Relaxed surfaces of CTi2Br2 (P-3m1)

Miller indices refer to the conventional cell with roughly a = 3.3 Å, c = 9.1 Å. A slab's termination, or an adsorbate's site, needn't be the most stable one. Unless it was free, the lattice is the bulk crystal's, which may come from another functional.

A (0001) slab (4 Br, 2 C and 4 Ti atoms), relaxed in r2SCAN+D4:
10
Lattice="3.3085 0 0 -1.6543 2.8653 0 0 0 29.5855" pbc="T T F"
Br 0 1.91 7.347
Ti 1.654 0.955 9.162
C 0 0 10.222
Ti 0 1.91 11.282
Br 1.654 0.955 13.095
Br 0 1.91 16.49
Ti 1.654 0.955 18.304
C 0 0 19.364
Ti 0 1.91 20.424
Br 1.654 0.955 22.238
